Relaxed crystal structures

MnAs (P3m1), relaxed in r2SCAN:
{"group": "P3m1", "cell": {"a": 3.796, "c": 12.024}, "sites": [["As", "1c", "2/3", "1/3", 0], ["Mn", "1a", 0, 0, 0.1005], ["As", "1b", "1/3", "2/3", 0.2249], ["Mn", "1a", 0, 0, 0.3405], ["As", "1c", "2/3", "1/3", 0.4546], ["Mn", "1a", 0, 0, 0.5847], ["As", "1b", "1/3", "2/3", 0.6956], ["Mn", "1c", "2/3", "1/3", 0.7946]]}

MnAl (Pnma), relaxed in r2SCAN:
{"group": "Pnma", "cell": {"a": 4.896, "b": 4.352, "c": 5.241}, "sites": [["Mn", "4c", 0.1109, 0.25, 0.1278], ["Al", "4c", 0.097, 0.25, 0.6258]]}
